Computed properties of CaGaSiN (P4/nmm)

This crystal was modelled from CaRhSiN (P4/nmm; itself a constructed crystal) by replacing Rh by Ga.

How was it computed?
The geometry is from r2SCAN (our DFT code, 500 eV cutoff) under symmetry constraints. Values from the hybrid HSE06 (our DFT code), the hybrid HISS+SOC (our DFT code) and the machine-learned potential PET-OMAD-S follow a separate relaxation.

Computing times, on virtual CPUs of a shared AMD EPYC server
Method | k-points | One run
r2SCAN (our DFT code) | 9×9×4 | 44 s on 1 CPU
MS-PBEl (VASP) | 9×9×4 | not given
TPSS (VASP) | 9×9×4 | not given
HSE06 (our DFT code) | 7×7×3 | 59 s on 2 CPUs
HISS+SOC (our DFT code) | 7×7×3 | 2.9 min on 8 CPUs
PET-OMAD-S | n/a | under 1 s on 1 CPU
One run is the wall time to compute the 8-atom cell from scratch, at fixed geometry with those k-points, plus any analysis of its bands, orbitals and charges, which differs between methods.

A machine-learned potential finds that this structure, once disturbed, distorts and gains at least 11 meV per atom. HSE06 tends to make a metal's bands too wide and its moments too large, so a GGA is often nearer to measurement. HISS+SOC tends to make a metal's bands too wide and its moments too large, so a GGA is often nearer to measurement. HISS is a doubly range-separated hybrid on PBE, with exact exchange only at middle range. The density of states is a broadened average over interpolated bands, and can be 20% or more from the value at the Fermi level itself.

What does the calculation predict?
Formation energy (eV/atom): r2SCAN gives −0.613, HSE06 gives −0.490, PET-OMAD-S gives −0.613
Volume per atom (Å³): r2SCAN gives 16.84, HSE06 gives 17.00, HISS+SOC gives 16.77, PET-OMAD-S gives 16.64
Density of states at E_F (states/eV per atom): r2SCAN gives 0.13, HSE06 gives 0.07, HISS+SOC gives 0.04

It has no band gap in r2SCAN. It has none in HSE06 or HISS+SOC either.

What is known of its stability?
At 0 K, PBEsol in our DFT code finds it unstable, with imaginary vibration at the zone centre (down to 117i cm⁻¹).

Where are the atoms?
The crystal is tetragonal (P4/nmm). Its primitive cell in extended XYZ format, in Å:
8
Lattice="3.9594 0 0 0 3.9594 0 0 0 8.5961" pbc="T T T"
N 1.98 0 5.417
N 0 1.98 3.179
Si 1.98 0 7.099
Si 0 1.98 1.497
Ca 1.98 0 3.14
Ca 0 1.98 5.456
Ga 0 0 0
Ga 1.98 1.98 0